Relaxed structures: Zn2SbTi3O8

Biaxial strain was applied to Zn2SbTi3O8 in the (10-10) plane. Positive strain is tensile. Indices refer to the conventional cell of the ordered crystal (R-3m). The atoms and the rest of the lattice relaxed, so that the only stress is the imposed one.

Zn2SbTi3O8 (R-3m), -1% biaxial strain in the (10-10) plane, relaxed in r2SCAN:
{"group": "C2/m", "cell": {"a": 10.251, "b": 5.8, "c": 6.359, "beta": 122.52}, "sites": [["O", "4i", 0.2426, 0, 0.7331], ["O", "4i", 0.246, 0.5, 0.7187], ["O", "8j", 0.0156, 0.2424, 0.2858], ["Sb", "2a", 0, 0, 0], ["Ti", "2c", 0, 0, 0.5], ["Ti", "4f", 0.25, 0.25, 0.5], ["Zn", "4i", 0.1324, 0.5, 0.8921]]}

Zn2SbTi3O8 (R-3m), -1% biaxial strain in the (10-10) plane, relaxed in PBEsol:
{"group": "C2/m", "cell": {"a": 10.173, "b": 5.759, "c": 6.356, "beta": 122.26}, "sites": [["O", "4i", 0.2418, 0, 0.7302], ["O", "4i", 0.2454, 0.5, 0.7175], ["O", "8j", 0.0156, 0.2427, 0.2865], ["Sb", "2a", 0, 0, 0], ["Ti", "2c", 0, 0, 0.5], ["Ti", "4f", 0.25, 0.25, 0.5], ["Zn", "4i", 0.1336, 0.5, 0.896]]}

Zn2SbTi3O8 (R-3m), -1% biaxial strain in the (10-10) plane, relaxed in HSE06 (doubtful: the cells may differ in a second way, such as a distortion that only some of them made, so their differences needn't come from the stated change):
{"group": "C2/m", "cell": {"a": 10.312, "b": 5.789, "c": 6.377, "beta": 122.81}, "sites": [["O", "4i", 0.2397, 0, 0.7358], ["O", "4i", 0.2483, 0.5, 0.7222], ["O", "8j", 0.0182, 0.243, 0.2897], ["Sb", "2a", 0, 0, 0], ["Ti", "2c", 0, 0, 0.5], ["Ti", "4f", 0.25, 0.25, 0.5], ["Zn", "4i", 0.1326, 0.5, 0.8881]]}

Zn2SbTi3O8 (R-3m), +1% biaxial strain in the (10-10) plane, relaxed in r2SCAN:
{"group": "C2/m", "cell": {"a": 10.051, "b": 5.917, "c": 6.413, "beta": 121.46}, "sites": [["O", "4i", 0.2433, 0.5, 0.7113], ["O", "4i", 0.2447, 0, 0.7291], ["O", "8j", 0.0142, 0.2388, 0.2845], ["Sb", "2a", 0, 0, 0], ["Ti", "2c", 0, 0, 0.5], ["Ti", "4f", 0.25, 0.25, 0.5], ["Zn", "4i", 0.1289, 0.5, 0.8917]]}

Zn2SbTi3O8 (R-3m), +1% biaxial strain in the (10-10) plane, relaxed in PBEsol:
{"group": "C2/m", "cell": {"a": 9.988, "b": 5.875, "c": 6.414, "beta": 121.24}, "sites": [["O", "4i", 0.2429, 0.5, 0.7103], ["O", "4i", 0.2431, 0, 0.7249], ["O", "8j", 0.0148, 0.2389, 0.2861], ["Sb", "2a", 0, 0, 0], ["Ti", "2c", 0, 0, 0.5], ["Ti", "4f", 0.25, 0.25, 0.5], ["Zn", "4i", 0.1299, 0.5, 0.8949]]}

Zn2SbTi3O8 (R-3m), +1% biaxial strain in the (10-10) plane, relaxed in HSE06 (doubtful: the cells may differ in a second way, such as a distortion that only some of them made, so their differences needn't come from the stated change):
{"group": "C2/m", "cell": {"a": 9.956, "b": 5.906, "c": 6.364, "beta": 120.78}, "sites": [["O", "4i", 0.2416, 0.5, 0.7063], ["O", "4i", 0.2495, 0, 0.7329], ["O", "8j", 0.0129, 0.2376, 0.2828], ["Sb", "2a", 0, 0, 0], ["Ti", "2c", 0, 0, 0.5], ["Ti", "4f", 0.25, 0.25, 0.5], ["Zn", "4i", 0.1254, 0.5, 0.8906]]}

Zn2SbTi3O8 (R-3m), +2% biaxial strain in the (10-10) plane, relaxed in r2SCAN:
{"group": "C2/m", "cell": {"a": 9.967, "b": 5.975, "c": 6.442, "beta": 120.95}, "sites": [["O", "4i", 0.242, 0.5, 0.7075], ["O", "4i", 0.245, 0, 0.7252], ["O", "8j", 0.014, 0.2369, 0.2846], ["Sb", "2a", 0, 0, 0], ["Ti", "2c", 0, 0, 0.5], ["Ti", "4f", 0.25, 0.25, 0.5], ["Zn", "4i", 0.1265, 0.5, 0.8897]]}

Zn2SbTi3O8 (R-3m), +2% biaxial strain in the (10-10) plane, relaxed in PBEsol:
{"group": "C2/m", "cell": {"a": 9.916, "b": 5.934, "c": 6.444, "beta": 120.75}, "sites": [["O", "4i", 0.2417, 0.5, 0.7065], ["O", "4i", 0.2427, 0, 0.7196], ["O", "8j", 0.015, 0.2367, 0.2871], ["Sb", "2a", 0, 0, 0], ["Ti", "2c", 0, 0, 0.5], ["Ti", "4f", 0.25, 0.25, 0.5], ["Zn", "4i", 0.1272, 0.5, 0.8919]]}

Zn2SbTi3O8 (R-3m), +2% biaxial strain in the (10-10) plane, relaxed in HSE06 (doubtful: the cells may differ in a second way, such as a distortion that only some of them made, so their differences needn't come from the stated change):
{"group": "C2/m", "cell": {"a": 9.872, "b": 5.965, "c": 6.391, "beta": 120.23}, "sites": [["O", "4i", 0.2408, 0.5, 0.7036], ["O", "4i", 0.2492, 0, 0.7294], ["O", "8j", 0.0128, 0.236, 0.2828], ["Sb", "2a", 0, 0, 0], ["Ti", "2c", 0, 0, 0.5], ["Ti", "4f", 0.25, 0.25, 0.5], ["Zn", "4i", 0.123, 0.5, 0.889]]}

Zn2SbTi3O8 (R-3m), +2% biaxial strain in the (10-10) plane, other dimensions held, relaxed in r2SCAN:
{"group": "C2/m", "cell": {"a": 10.147, "b": 5.975, "c": 6.477, "beta": 121.48}, "sites": [["O", "4i", 0.2424, 0, 0.7223], ["O", "4i", 0.2437, 0.5, 0.7091], ["O", "8j", 0.0156, 0.2369, 0.2867], ["Sb", "2a", 0, 0, 0], ["Ti", "2c", 0, 0, 0.5], ["Ti", "4f", 0.25, 0.25, 0.5], ["Zn", "4i", 0.1268, 0.5, 0.8855]]}

Zn2SbTi3O8 (R-3m), +2% biaxial strain in the (10-10) plane, other dimensions held, relaxed in PBEsol:
{"group": "C2/m", "cell": {"a": 10.076, "b": 5.934, "c": 6.477, "beta": 121.23}, "sites": [["O", "4i", 0.2402, 0, 0.716], ["O", "4i", 0.2432, 0.5, 0.7071], ["O", "8j", 0.0165, 0.2365, 0.2892], ["Sb", "2a", 0, 0, 0], ["Ti", "2c", 0, 0, 0.5], ["Ti", "4f", 0.25, 0.25, 0.5], ["Zn", "4i", 0.1274, 0.5, 0.8876]]}

Zn2SbTi3O8 (R-3m), +2% biaxial strain in the (10-10) plane, other dimensions held, relaxed in HSE06 (doubtful: the cells may differ in a second way, such as a distortion that only some of them made, so their differences needn't come from the stated change):
{"group": "C2/m", "cell": {"a": 10.129, "b": 5.965, "c": 6.472, "beta": 121.44}, "sites": [["O", "4i", 0.2423, 0.5, 0.704], ["O", "4i", 0.248, 0, 0.7269], ["O", "8j", 0.0138, 0.2352, 0.2847], ["Sb", "2a", 0, 0, 0], ["Ti", "2c", 0, 0, 0.5], ["Ti", "4f", 0.25, 0.25, 0.5], ["Zn", "4i", 0.1243, 0.5, 0.8837]]}
